Relaxed point defects in Bi3AsTe3 (P21/m)

Each is one defect in a periodic cell, named by the atoms that it adds and removes. Nearby atoms may have rearranged, and its site needn't be the most stable one. Unless it was free, the lattice is the bulk crystal's, which may come from another functional.

One Te vacancy (As8Bi24Te23, charge +2), relaxed in r2SCAN+rVV10:
55
Lattice="8.8095 -8.6701 0.1616 -8.8095 -8.6701 -0.1616 0.3536 -8.6701 -12.2449" pbc="T T T"
Te -2.898 -20.562 -10.959
Te -2.898 -11.961 -10.962
Te -7.226 -16.262 -10.866
Te 1.63 -20.599 -10.694
Te 1.699 -16.26 -10.696
Te 5.822 -16.263 -10.72
Te 1.63 -11.919 -10.694
Bi -0.801 -22.828 -10.591
Bi -0.518 -18.584 -10.592
Bi -0.515 -13.939 -10.596
Bi -0.801 -9.695 -10.592
Te -5.283 -14.128 -8.074
Bi -3.251 -11.924 -8.005
Te 3.53 -9.721 -7.915
Te 3.49 -18.436 -7.827
Te 3.49 -14.085 -7.824
Bi 5.559 -11.926 -7.841
As -0.861 -18.466 -7.738
Bi -3.282 -16.258 -7.702
Bi 5.523 -16.26 -7.716
As -0.859 -14.055 -7.738
As -0.922 -9.753 -7.702
Bi 0.948 -16.261 -7.532
As 7.887 -14.1 -7.539
Bi 0.91 -7.59 -7.505
Bi 0.934 -20.639 -7.436
Bi 0.936 -11.882 -7.435
Te -3.195 -16.258 -4.771
As -7.606 -11.951 -4.758
Te -3.204 -11.931 -4.715
As 1.208 -16.258 -4.638
As 1.205 -11.895 -4.596
Te 5.604 -11.913 -4.555
Te -3.226 -7.588 -4.632
As 1.199 -7.587 -4.616
Bi -0.669 -18.425 -4.471
Bi -0.669 -14.089 -4.472
Bi -5.393 -14.034 -4.504
Bi -5.327 -9.78 -4.533
Bi 3.483 -14.068 -4.37
Bi -0.721 -9.731 -4.436
Bi -0.723 -5.444 -4.439
Bi 3.415 -9.811 -4.346
Te -1.154 -14.102 -1.622
Te -5.402 -9.78 -1.572
Te -1.175 -9.725 -1.569
Te -1.177 -5.451 -1.574
Te 7.65 -9.74 -1.461
Bi 1.19 -16.259 -1.437
Te 3.406 -14.068 -1.411
Bi 1.171 -11.94 -1.448
Te 3.424 -9.757 -1.444
Bi 1.157 -7.588 -1.419
Te 3.426 -5.419 -1.438
Bi 1.17 -3.234 -1.45

One As vacancy (As7Bi24Te24, charge +3), relaxed in r2SCAN+rVV10:
55
Lattice="8.8095 -8.6701 0.1616 -8.8095 -8.6701 -0.1616 0.3536 -8.6701 -12.2449" pbc="T T T"
Te -3.077 -20.552 -10.89
Te -3.1 -16.259 -10.857
Te -3.082 -11.959 -10.879
Te 5.733 -16.257 -10.762
Bi -0.884 -22.738 -10.681
Bi -0.862 -18.417 -10.679
Te -7.337 -16.256 -10.69
Te 1.576 -16.262 -10.691
Bi -0.865 -14.099 -10.673
Bi -0.883 -9.774 -10.682
Te 1.481 -20.61 -10.633
Te 1.481 -11.904 -10.634
Bi -3.247 -16.256 -7.894
Bi -3.267 -11.895 -7.933
Bi 5.55 -16.256 -7.815
Bi 5.539 -11.947 -7.78
Bi 0.948 -20.593 -7.729
As -0.92 -18.407 -7.704
Te 3.471 -18.417 -7.697
Te -5.324 -14.093 -7.716
As -0.919 -14.109 -7.7
Te 3.47 -14.099 -7.698
Bi 0.949 -11.922 -7.73
As -0.954 -9.779 -7.713
Bi 0.89 -7.584 -7.702
Bi 0.884 -16.256 -7.629
As 7.853 -14.065 -7.552
Te 3.485 -9.75 -7.564
As -7.526 -11.994 -4.702
Bi -0.642 -18.419 -4.557
Bi -0.641 -14.089 -4.558
Bi -0.667 -9.775 -4.615
Te -3.139 -7.586 -4.64
Bi -0.67 -5.391 -4.606
Te -3.097 -16.254 -4.514
As 1.289 -16.256 -4.543
Bi -5.191 -13.994 -4.455
Te -3.042 -11.839 -4.496
As 1.286 -11.848 -4.54
Bi -5.284 -9.7 -4.541
Bi 3.527 -14.138 -4.383
Te 5.764 -11.999 -4.348
Bi 3.614 -9.844 -4.298
Bi 1.244 -16.255 -1.579
Te -1.08 -14.084 -1.628
Bi 1.248 -11.904 -1.587
Te -5.361 -9.748 -1.581
Te -1.125 -9.745 -1.635
Te -1.125 -5.424 -1.631
Bi 1.25 -3.262 -1.585
Te 7.726 -9.759 -1.465
Te 3.449 -14.092 -1.425
Te 3.442 -9.732 -1.352
Bi 1.163 -7.585 -1.385
Te 3.447 -5.438 -1.348

One As vacancy (As7Bi24Te24, charge -3), loosely relaxed in r2SCAN+rVV10:
55
Lattice="8.8095 -8.6701 0.1616 -8.8095 -8.6701 -0.1616 0.3536 -8.6701 -12.2449" pbc="T T T"
Te -3.144 -20.572 -10.894
Te -3.156 -16.254 -10.861
Te -3.142 -11.934 -10.895
Bi -0.909 -18.409 -10.792
Te -7.419 -16.255 -10.801
Te 1.387 -16.26 -10.783
Bi -0.907 -14.105 -10.788
Bi -0.865 -22.76 -10.748
Te 1.412 -20.566 -10.722
Te 5.706 -16.259 -10.657
Te 1.412 -11.947 -10.724
Bi -0.863 -9.755 -10.747
Bi -2.876 -16.253 -7.893
Bi -2.975 -11.993 -7.934
As -0.971 -18.392 -7.781
Bi 1.295 -16.257 -7.795
Te -5.5 -14.219 -7.763
As -0.972 -14.124 -7.778
Bi 5.835 -11.857 -7.773
As -1.024 -9.909 -7.769
Bi 1.393 -20.728 -7.659
Te 3.449 -18.415 -7.655
Bi 6.044 -16.258 -7.71
Te 3.449 -14.102 -7.652
Bi 1.391 -11.793 -7.659
As 7.789 -13.936 -7.607
Te 3.317 -9.622 -7.603
Bi 1.292 -7.584 -5.276
As -7.593 -11.873 -4.792
Bi -0.692 -9.852 -4.759
Bi -0.692 -5.319 -4.761
Bi -0.617 -18.369 -4.704
As 1.209 -16.256 -4.672
Bi -0.618 -14.144 -4.706
Te -3.208 -16.256 -4.564
As 1.215 -11.968 -4.629
Te -3.207 -11.886 -4.61
Te -3.177 -7.587 -4.554
Bi -5.257 -14.06 -4.514
Bi -5.277 -9.728 -4.512
Bi 3.532 -14.116 -4.35
Te 5.603 -11.954 -4.447
Bi 3.551 -9.78 -4.351
Bi 1.133 -7.585 -1.896
Te -1.202 -14.076 -1.657
Te -1.169 -9.732 -1.698
Te -1.166 -5.431 -1.697
Bi 1.158 -11.909 -1.583
Bi 1.16 -3.255 -1.584
Te -5.44 -9.753 -1.543
Te 7.606 -9.758 -1.495
Bi 1.109 -16.254 -1.389
Te 3.369 -14.083 -1.38
Te 3.335 -9.729 -1.372
Te 3.335 -5.441 -1.369

One As vacancy (As7Bi24Te24, charge +1), loosely relaxed in r2SCAN+rVV10:
55
Lattice="8.8095 -8.6701 0.1616 -8.8095 -8.6701 -0.1616 0.3536 -8.6701 -12.2449" pbc="T T T"
Te -3.067 -20.57 -10.898
Te -3.063 -16.26 -10.911
Te -3.069 -11.952 -10.891
Bi -0.825 -18.411 -10.764
Te 5.729 -16.263 -10.759
Bi -0.822 -14.111 -10.765
Bi -0.877 -22.757 -10.743
Te -7.345 -16.263 -10.67
Te 1.499 -16.269 -10.68
Bi -0.88 -9.764 -10.738
Te 1.497 -20.615 -10.574
Te 1.495 -11.907 -10.571
Bi -3.209 -16.256 -7.97
Bi -3.221 -11.936 -7.945
Bi 1.002 -16.259 -7.804
Bi 5.572 -16.26 -7.792
Bi 5.591 -11.916 -7.791
Bi 0.97 -20.605 -7.698
As -0.867 -18.417 -7.665
Te -5.276 -14.107 -7.691
As -0.871 -14.106 -7.657
Bi 0.965 -11.915 -7.694
As -0.913 -9.768 -7.66
Bi 0.944 -7.59 -7.69
Te 3.514 -18.44 -7.6
Te 3.517 -14.086 -7.6
As 7.897 -14.088 -7.502
Te 3.536 -9.747 -7.541
Bi -0.908 -18.377 -4.675
Bi -0.908 -14.118 -4.676
Bi -0.963 -9.825 -4.666
Te -3.068 -7.601 -4.651
Bi -0.962 -5.304 -4.668
Te -3.019 -16.256 -4.6
As -7.446 -11.996 -4.596
As 1.337 -16.252 -4.454
Te -3.072 -11.943 -4.54
Bi -5.528 -9.717 -4.479
Bi -5.527 -14.127 -4.366
As 1.38 -11.853 -4.436
Te 5.743 -11.901 -4.417
Bi 3.281 -14.1 -4.319
Bi 3.193 -9.611 -4.237
Bi 1.444 -7.587 -1.883
Bi 1.26 -16.257 -1.589
Te -1.008 -14.056 -1.573
Te -0.916 -9.664 -1.586
Te -0.947 -5.515 -1.582
Bi 1.283 -11.928 -1.541
Te -5.31 -9.752 -1.538
Bi 1.253 -3.243 -1.538
Te 3.515 -14.115 -1.379
Te 7.784 -9.777 -1.41
Te 3.575 -9.779 -1.347
Te 3.561 -5.381 -1.299

One As vacancy (As7Bi24Te24, charge -1), relaxed in r2SCAN+rVV10:
55
Lattice="8.8095 -8.6701 0.1616 -8.8095 -8.6701 -0.1616 0.3536 -8.6701 -12.2449" pbc="T T T"
Te -3.125 -20.574 -10.915
Te -3.121 -16.271 -10.868
Te -3.108 -12.005 -10.867
Bi -0.874 -18.427 -10.792
Te -7.399 -16.284 -10.767
Bi -0.966 -22.778 -10.682
Te 1.42 -20.658 -10.672
Te 5.674 -16.298 -10.721
Te 1.463 -16.322 -10.589
Bi -0.869 -14.124 -10.607
Te 1.437 -11.936 -10.599
Bi -0.96 -9.811 -10.579
As -0.999 -18.493 -7.916
Bi -3.3 -16.269 -7.902
Bi -3.315 -11.965 -7.898
Bi 5.462 -11.918 -7.785
Bi 0.857 -20.641 -7.708
Te 3.41 -18.481 -7.656
Bi 0.849 -16.309 -7.67
Bi 5.463 -16.277 -7.718
Te -5.393 -14.136 -7.744
As -0.985 -14.118 -7.672
Te 3.385 -14.117 -7.714
As -1.071 -9.783 -7.725
Bi 0.761 -7.621 -7.743
As 7.764 -14.12 -7.592
Bi 0.848 -11.873 -7.572
Te 3.399 -9.755 -7.549
As -7.575 -11.991 -4.723
Te -3.164 -7.618 -4.69
Te -3.144 -16.261 -4.596
As 1.298 -16.328 -4.555
As 1.313 -11.961 -4.584
Te -3.061 -11.909 -4.597
Bi -0.623 -18.458 -4.481
Bi -0.541 -14.067 -4.538
Te 5.723 -12.046 -4.521
Bi -5.234 -9.74 -4.481
Bi -0.636 -5.541 -4.495
Bi 3.446 -14.069 -4.447
Bi -5.165 -13.955 -4.412
Bi 0.64 -8.567 -4.364
Bi 3.659 -9.822 -4.144
Te -0.939 -9.64 -2.11
Bi 1.249 -16.257 -1.597
Te -1.112 -14.107 -1.626
Bi 1.214 -11.914 -1.61
Te -1.034 -5.49 -1.575
Te -5.366 -9.756 -1.518
Te 7.687 -9.784 -1.478
Bi 1.424 -7.527 -1.492
Bi 1.206 -3.237 -1.511
Te 3.433 -14.117 -1.443
Te 3.528 -5.312 -1.284
Te 3.512 -9.833 -1.212

One As vacancy (As7Bi24Te24, charge +2, atomic moments summing to 0.6 μB), relaxed in r2SCAN+rVV10:
55
Lattice="8.8095 -8.6701 0.1616 -8.8095 -8.6701 -0.1616 0.3536 -8.6701 -12.2449" pbc="T T T"
Te -3.068 -20.56 -10.886
Te -3.069 -16.256 -10.891
Te -3.068 -11.956 -10.881
Te 5.735 -16.256 -10.765
Bi -0.872 -22.745 -10.679
Bi -0.85 -18.413 -10.686
Te -7.318 -16.255 -10.705
Te 1.576 -16.259 -10.726
Bi -0.85 -14.102 -10.683
Bi -0.872 -9.768 -10.678
Te 1.489 -20.617 -10.628
Te 1.483 -11.898 -10.625
Bi -3.24 -16.256 -7.923
Bi -3.263 -11.914 -7.925
Bi 5.547 -16.256 -7.823
Bi 5.546 -11.929 -7.768
Bi 0.954 -20.606 -7.718
As -0.903 -18.409 -7.706
Te 3.474 -18.423 -7.69
Te -5.308 -14.092 -7.748
As -0.904 -14.108 -7.704
Te 3.474 -14.09 -7.69
Bi 0.952 -11.909 -7.716
As -0.944 -9.759 -7.702
Bi 0.9 -7.586 -7.689
Bi 0.908 -16.257 -7.634
Te 3.501 -9.753 -7.588
As 7.866 -14.085 -7.542
As -7.537 -12.001 -4.688
Te -3.158 -7.586 -4.653
Bi -0.659 -18.414 -4.556
Te -3.083 -16.257 -4.578
As 1.288 -16.254 -4.555
Bi -0.661 -14.094 -4.556
Bi -0.683 -9.723 -4.599
Bi -0.691 -5.438 -4.595
Te -3.085 -11.888 -4.535
As 1.271 -11.84 -4.528
Bi -5.307 -9.731 -4.526
Bi -5.266 -14.056 -4.425
Bi 3.503 -14.106 -4.366
Te 5.723 -11.951 -4.378
Bi 3.539 -9.781 -4.268
Bi 1.221 -16.255 -1.57
Te -1.094 -14.096 -1.617
Bi 1.239 -11.901 -1.577
Te -5.368 -9.745 -1.573
Te -1.1 -9.729 -1.624
Te -1.1 -5.44 -1.619
Bi 1.241 -3.267 -1.575
Te 7.718 -9.747 -1.454
Bi 1.226 -7.585 -1.453
Te 3.44 -14.096 -1.413
Te 3.477 -9.774 -1.317
Te 3.478 -5.397 -1.312

One As vacancy (As7Bi24Te24, charge -2, atomic moments summing to 0.6 μB), loosely relaxed in r2SCAN+rVV10:
55
Lattice="8.8095 -8.6701 0.1616 -8.8095 -8.6701 -0.1616 0.3536 -8.6701 -12.2449" pbc="T T T"
Te -3.168 -20.566 -10.87
Te -3.162 -16.256 -10.867
Te -3.169 -11.942 -10.87
Bi -0.897 -22.76 -10.783
Bi -0.92 -18.413 -10.826
Te -7.445 -16.258 -10.797
Te 1.372 -16.257 -10.819
Bi -0.92 -14.1 -10.824
Bi -0.897 -9.754 -10.783
Te 1.388 -20.602 -10.735
Te 1.387 -11.91 -10.736
Te 5.669 -16.257 -10.637
Bi -2.856 -16.258 -7.906
Bi -2.956 -12.009 -7.913
As -0.962 -18.396 -7.789
As -0.963 -14.12 -7.788
Bi 5.853 -11.835 -7.751
As -1.023 -9.925 -7.775
Bi 1.417 -20.713 -7.698
Te 3.449 -18.413 -7.674
Bi 1.341 -16.257 -7.739
Bi 6.058 -16.257 -7.709
Te -5.545 -14.282 -7.695
Te 3.448 -14.102 -7.678
Bi 1.415 -11.803 -7.699
As 7.788 -13.919 -7.612
Te 3.259 -9.56 -7.535
Bi 1.358 -7.585 -5.425
As -7.593 -11.886 -4.803
Bi -0.66 -9.844 -4.809
Bi -0.658 -5.326 -4.806
Bi -0.615 -18.379 -4.734
As 1.207 -16.255 -4.691
Bi -0.616 -14.133 -4.735
As 1.214 -11.954 -4.641
Te -3.191 -11.879 -4.566
Te -3.189 -16.257 -4.544
Bi -5.261 -9.715 -4.515
Te -3.17 -7.586 -4.544
Bi -5.235 -14.069 -4.434
Bi 3.546 -14.125 -4.356
Te 5.62 -11.963 -4.399
Bi 3.573 -9.773 -4.272
Bi 1.127 -7.584 -1.806
Te -1.212 -14.081 -1.67
Te -1.178 -9.729 -1.7
Te -1.172 -5.436 -1.697
Bi 1.152 -11.91 -1.611
Bi 1.156 -3.256 -1.612
Te -5.45 -9.754 -1.548
Te 7.597 -9.759 -1.508
Bi 1.106 -16.255 -1.379
Te 3.36 -14.083 -1.385
Te 3.336 -9.731 -1.305
Te 3.338 -5.438 -1.307

One Bi vacancy (As8Bi23Te24, charge -3), relaxed in r2SCAN+rVV10:
55
Lattice="8.8095 -8.6701 0.1616 -8.8095 -8.6701 -0.1616 0.3536 -8.6701 -12.2449" pbc="T T T"
Te -3.118 -16.251 -10.895
Te -3.051 -20.599 -10.849
Te -3.055 -11.907 -10.845
Te 1.499 -20.542 -10.65
Bi -0.862 -18.4 -10.714
Te -7.298 -16.258 -10.733
Te 5.791 -16.252 -10.694
Bi -0.863 -14.108 -10.719
Bi -0.771 -22.784 -10.643
Te 1.463 -16.255 -10.624
Te 1.496 -11.973 -10.65
Bi -0.774 -9.726 -10.639
Bi -3.283 -16.252 -7.937
Bi -3.112 -11.883 -7.864
Te -5.408 -14.104 -7.781
Bi 0.961 -20.613 -7.709
As -0.949 -18.392 -7.694
Te 3.54 -18.385 -7.665
Bi 0.98 -16.254 -7.663
Bi 5.72 -16.253 -7.739
As -0.95 -14.119 -7.694
Te 3.538 -14.123 -7.655
Bi 5.698 -11.957 -7.704
Bi 0.962 -11.894 -7.71
As -0.972 -9.845 -7.678
Te 3.404 -9.737 -7.623
As 7.84 -13.995 -7.517
As -7.551 -11.9 -4.717
Bi -0.567 -9.69 -4.713
Bi -0.566 -5.477 -4.72
Bi -0.602 -18.37 -4.573
Te -3.177 -16.255 -4.567
As 1.241 -16.253 -4.584
Bi -5.249 -14.063 -4.611
Bi -0.603 -14.138 -4.577
As 1.258 -11.936 -4.556
As 1.307 -7.584 -4.552
Te -3.162 -11.904 -4.542
Bi -5.257 -9.756 -4.505
Bi 3.559 -9.777 -4.456
Te -3.136 -7.583 -4.54
Te 5.649 -11.934 -4.377
Bi 3.553 -14.083 -4.339
Bi 1.212 -7.584 -1.673
Te -1.149 -14.088 -1.569
Bi 1.182 -11.88 -1.594
Te -1.147 -9.749 -1.645
Te -1.142 -5.418 -1.646
Bi 1.182 -3.285 -1.593
Te -5.399 -9.771 -1.533
Te 3.411 -14.064 -1.368
Te 3.401 -9.758 -1.413
Te 7.661 -9.746 -1.409
Te 3.403 -5.411 -1.408
Bi 1.191 -16.253 -1.32

One interstitial As atom (As9Bi24Te24, charge +1), loosely relaxed in r2SCAN+rVV10:
57
Lattice="8.8095 -8.6701 0.1616 -8.8095 -8.6701 -0.1616 0.3536 -8.6701 -12.2449" pbc="T T T"
Te -2.96 -20.605 -11.206
Te -2.989 -16.287 -11.149
Te -7.41 -16.36 -10.808
Te -3.155 -12.008 -10.806
Te 1.57 -20.643 -10.661
Bi -0.503 -18.427 -10.694
Te 1.564 -16.211 -10.661
Te 1.396 -11.831 -10.651
Bi -1.088 -9.755 -10.665
Bi -0.702 -22.894 -10.578
Te 5.661 -16.17 -10.646
Bi -0.712 -13.962 -10.586
As -4.232 -18.47 -10.359
Bi -2.817 -16.388 -8.084
Bi 5.974 -11.751 -7.979
As -0.87 -18.421 -7.833
Te -5.445 -14.178 -7.796
Bi -2.881 -11.975 -7.799
As -1.089 -9.755 -7.763
Te 3.407 -18.426 -7.679
As -1.04 -14.182 -7.74
Bi 5.93 -16.198 -7.638
Te 3.372 -13.998 -7.635
As 7.753 -13.982 -7.575
Bi 1.387 -20.645 -7.463
Bi 1.4 -16.198 -7.465
Bi 1.194 -11.946 -7.403
Te 3.065 -9.73 -7.373
Bi 1.166 -7.528 -7.399
Te -3.2 -16.296 -4.81
As -7.552 -11.913 -4.732
Te 5.602 -11.871 -4.685
Bi -0.616 -18.424 -4.564
As 1.26 -16.261 -4.572
Te -3.189 -11.925 -4.561
Te -3.189 -7.581 -4.562
Bi -5.261 -14.113 -4.463
Bi -0.661 -14.143 -4.491
As 1.191 -11.969 -4.525
Bi -5.269 -9.752 -4.529
Bi -0.632 -9.75 -4.539
As 1.184 -7.529 -4.524
Bi -0.67 -5.357 -4.492
Bi 3.551 -14.059 -4.302
Bi 3.513 -9.751 -4.191
Te -1.151 -9.752 -1.654
Te -1.164 -14.095 -1.61
Te -5.393 -9.752 -1.555
Te -1.17 -5.406 -1.609
Bi 1.183 -11.947 -1.458
Te 7.659 -9.752 -1.509
Bi 1.179 -7.554 -1.458
Bi 1.197 -3.236 -1.45
Bi 1.198 -16.267 -1.449
Te 3.428 -14.082 -1.353
Te 3.426 -5.425 -1.353
Te 3.398 -9.751 -1.267

One interstitial As atom (As9Bi24Te24, charge +3), loosely relaxed in r2SCAN+rVV10:
57
Lattice="8.8095 -8.6701 0.1616 -8.8095 -8.6701 -0.1616 0.3536 -8.6701 -12.2449" pbc="T T T"
Te -3.017 -20.532 -11.003
As -4.64 -18.423 -11.008
Te -3.016 -16.319 -11.003
Te -7.275 -16.293 -10.86
Te -2.995 -11.972 -10.897
Te 1.612 -20.59 -10.682
Te 1.61 -16.26 -10.683
Te 5.818 -16.207 -10.736
Te 1.536 -11.891 -10.697
Bi -0.595 -22.883 -10.59
Bi -0.603 -18.426 -10.603
Bi -0.594 -13.963 -10.589
Bi -0.904 -9.757 -10.594
Te -5.339 -14.111 -8.007
Bi -3.222 -16.194 -7.866
Bi -3.251 -11.968 -7.933
Te 3.582 -9.756 -7.88
Bi 5.558 -16.208 -7.774
Te 3.469 -14.067 -7.844
As -0.915 -18.424 -7.741
Te 3.489 -18.423 -7.703
As -0.893 -14.059 -7.739
Bi 5.588 -11.985 -7.708
As -0.948 -9.754 -7.701
As 7.918 -14.12 -7.577
Bi 0.918 -20.59 -7.492
Bi 0.918 -16.258 -7.493
Bi 0.914 -11.894 -7.433
Bi 0.917 -7.613 -7.433
As -7.583 -11.902 -4.782
Te -3.209 -16.25 -4.713
Bi -5.206 -9.752 -4.716
As 1.227 -16.269 -4.621
Te -3.188 -11.941 -4.647
As 1.205 -11.909 -4.592
Te 5.603 -11.922 -4.551
Te -3.188 -7.564 -4.648
As 1.205 -7.593 -4.591
Bi -0.654 -18.42 -4.464
Bi -5.323 -14.085 -4.502
Bi -0.636 -14.106 -4.459
Bi -0.636 -5.395 -4.459
Bi -0.685 -9.752 -4.436
Bi 3.489 -14.09 -4.339
Bi 3.498 -9.752 -4.239
Te -1.174 -14.086 -1.602
Te -5.4 -9.756 -1.596
Te -1.18 -9.755 -1.587
Te -1.176 -5.414 -1.602
Bi 1.162 -16.258 -1.467
Te 7.634 -9.749 -1.457
Bi 1.161 -3.247 -1.465
Te 3.387 -14.072 -1.404
Bi 1.142 -11.932 -1.42
Te 3.403 -9.755 -1.365
Bi 1.14 -7.573 -1.422
Te 3.39 -5.433 -1.407

One interstitial As atom (As9Bi24Te24, charge -1), relaxed in r2SCAN+rVV10:
57
Lattice="8.8095 -8.6701 0.1616 -8.8095 -8.6701 -0.1616 0.3536 -8.6701 -12.2449" pbc="T T T"
Te -2.928 -20.74 -10.98
Te -2.927 -16.104 -10.98
Bi -0.792 -18.422 -10.804
Bi -0.839 -9.751 -10.75
Bi -0.77 -22.841 -10.734
Te -7.253 -16.317 -10.739
Bi -0.77 -14 -10.735
Te -3.086 -11.914 -10.728
Te 1.499 -20.602 -10.622
Te 5.723 -16.258 -10.567
Te 1.497 -16.24 -10.623
Te 1.556 -11.854 -10.576
Te -4.791 -18.422 -9.237
Bi -2.976 -16.299 -8.018
Bi 5.832 -11.876 -7.856
Bi -2.937 -11.992 -7.774
Bi 1.227 -20.608 -7.687
Bi 1.227 -16.238 -7.688
Te -5.438 -14.178 -7.711
As -0.947 -18.422 -7.642
Bi 5.872 -16.183 -7.613
As -1.028 -14.134 -7.585
Te 3.37 -14 -7.555
Bi 1.121 -11.906 -7.6
As -1.094 -9.751 -7.597
Bi 1.119 -7.597 -7.603
Te 3.376 -18.422 -7.541
As 7.781 -14.038 -7.424
As 2.708 -9.751 -6.916
Bi -0.683 -18.421 -4.692
Bi -0.739 -14.144 -4.695
As -7.652 -11.904 -4.663
Bi -0.728 -9.751 -4.692
Bi -0.739 -5.357 -4.696
Te -3.285 -16.288 -4.566
As 1.158 -16.267 -4.502
Bi -5.325 -14.107 -4.455
As 1.084 -11.954 -4.495
Bi -5.313 -9.751 -4.476
As 1.084 -7.547 -4.496
Te -3.264 -11.933 -4.396
Te 5.525 -11.883 -4.405
Te -3.263 -7.569 -4.4
Bi 3.485 -14.066 -4.298
Bi 3.477 -9.751 -4.011
Bi 1.102 -16.271 -1.561
Bi 0.998 -11.956 -1.579
Te -1.305 -9.753 -1.565
Bi 0.997 -7.545 -1.581
Bi 1.103 -3.228 -1.559
Te -1.281 -14.131 -1.522
Te -5.482 -9.751 -1.496
Te -1.279 -5.37 -1.523
Te 7.527 -9.748 -1.368
Te 3.285 -14.054 -1.327
Te 3.284 -5.447 -1.325
Te 3.237 -9.749 -1.117

One interstitial Bi atom (As8Bi25Te24, charge +5), relaxed in r2SCAN+rVV10:
57
Lattice="8.8095 -8.6701 0.1616 -8.8095 -8.6701 -0.1616 0.3536 -8.6701 -12.2449" pbc="T T T"
Te -2.833 -20.541 -10.912
Bi -5.161 -18.425 -10.894
Te -2.836 -16.302 -10.914
Te -7.161 -16.162 -10.921
Te -2.934 -11.87 -10.883
Te 1.646 -12.015 -10.757
Te 1.674 -20.649 -10.659
Te 5.879 -16.305 -10.72
Te 1.672 -16.197 -10.661
Bi -0.789 -22.754 -10.563
Bi -0.791 -14.09 -10.563
Bi -0.821 -9.753 -10.557
Bi -0.566 -18.421 -10.54
Te -5.225 -14.082 -8.454
Te 3.586 -14.097 -8.291
Te 3.52 -18.424 -7.892
Bi -3.241 -11.944 -7.87
Bi -3.186 -16.168 -7.794
As -0.868 -18.422 -7.711
Bi 5.57 -16.232 -7.706
As -0.879 -14.082 -7.707
As -0.863 -9.753 -7.688
Te 3.58 -9.753 -7.653
Bi 5.625 -12.008 -7.632
Bi 0.966 -20.606 -7.466
Bi 0.966 -16.238 -7.467
As 7.932 -14.093 -7.548
Bi 0.969 -11.914 -7.422
Bi 0.969 -7.592 -7.423
As -7.622 -11.927 -4.792
Bi -5.333 -9.753 -4.795
Te -3.237 -16.254 -4.673
Te -3.244 -11.943 -4.692
Te -3.242 -7.56 -4.691
As 1.186 -16.25 -4.631
As 1.165 -11.906 -4.597
As 1.163 -7.601 -4.597
Bi -0.723 -18.425 -4.464
Bi -5.403 -14.101 -4.487
Te 5.572 -11.921 -4.511
Bi -0.735 -14.087 -4.442
Bi -0.774 -9.755 -4.412
Bi -0.737 -5.42 -4.443
Bi 3.404 -14.079 -4.326
Bi 3.456 -9.753 -4.124
Te -5.363 -9.757 -1.749
Te -1.148 -14.115 -1.584
Te -1.165 -9.755 -1.555
Te -1.15 -5.392 -1.585
Bi 1.172 -16.261 -1.525
Bi 1.168 -3.248 -1.525
Te 3.433 -14.072 -1.449
Bi 1.141 -11.931 -1.375
Te 7.673 -9.751 -1.434
Bi 1.138 -7.576 -1.377
Te 3.431 -5.437 -1.449
Te 3.42 -9.753 -1.269

One interstitial Bi atom (As8Bi25Te24, charge +3), relaxed in r2SCAN+rVV10:
57
Lattice="8.8095 -8.6701 0.1616 -8.8095 -8.6701 -0.1616 0.3536 -8.6701 -12.2449" pbc="T T T"
Bi -5.3 -18.426 -10.998
Te -2.9 -20.565 -10.943
Te -2.902 -16.285 -10.945
Te -7.207 -16.143 -10.923
Te -3.02 -11.891 -10.885
Te 1.604 -12.039 -10.758
Te 1.621 -20.657 -10.67
Te 5.788 -16.292 -10.72
Te 1.624 -16.198 -10.668
Bi -0.884 -22.751 -10.608
Bi -0.6 -18.426 -10.616
Bi -0.882 -14.102 -10.608
Bi -0.896 -9.756 -10.615
Te -5.258 -14.1 -8.099
Bi -3.178 -16.2 -7.861
Te 3.552 -14.079 -7.939
Bi -3.24 -11.936 -7.881
Te 3.515 -18.426 -7.845
As -0.845 -18.425 -7.716
Bi 5.569 -16.244 -7.717
As -0.876 -14.072 -7.692
Bi 5.633 -11.981 -7.699
As -0.86 -9.755 -7.687
Te 3.594 -9.756 -7.687
Bi 0.946 -20.615 -7.528
Bi 0.946 -16.235 -7.528
As 7.934 -14.109 -7.53
Bi 0.97 -11.907 -7.463
Bi 0.97 -7.602 -7.464
As -7.572 -11.919 -4.816
Bi -5.761 -9.752 -4.844
Te -3.144 -16.255 -4.692
As 1.236 -16.259 -4.654
Bi -5.712 -14.108 -4.641
Te -3.148 -11.915 -4.635
As 1.231 -11.914 -4.608
Te -3.148 -7.588 -4.636
As 1.232 -7.593 -4.608
Bi -1.068 -18.425 -4.521
Bi -1.1 -14.053 -4.528
Bi 3.095 -14.069 -4.478
Te 5.665 -11.924 -4.53
Bi -1.082 -9.753 -4.505
Bi -1.098 -5.455 -4.526
Bi 3.107 -9.753 -4.278
Te -5.243 -9.752 -1.793
Bi 1.241 -16.237 -1.56
Te -1.073 -14.133 -1.585
Te 3.472 -14.071 -1.567
Te -1.095 -9.754 -1.573
Te -1.076 -5.376 -1.583
Te 3.473 -5.44 -1.57
Bi 1.244 -3.272 -1.558
Bi 1.191 -11.942 -1.408
Te 3.442 -9.752 -1.419
Te 7.765 -9.756 -1.438
Bi 1.19 -7.566 -1.406
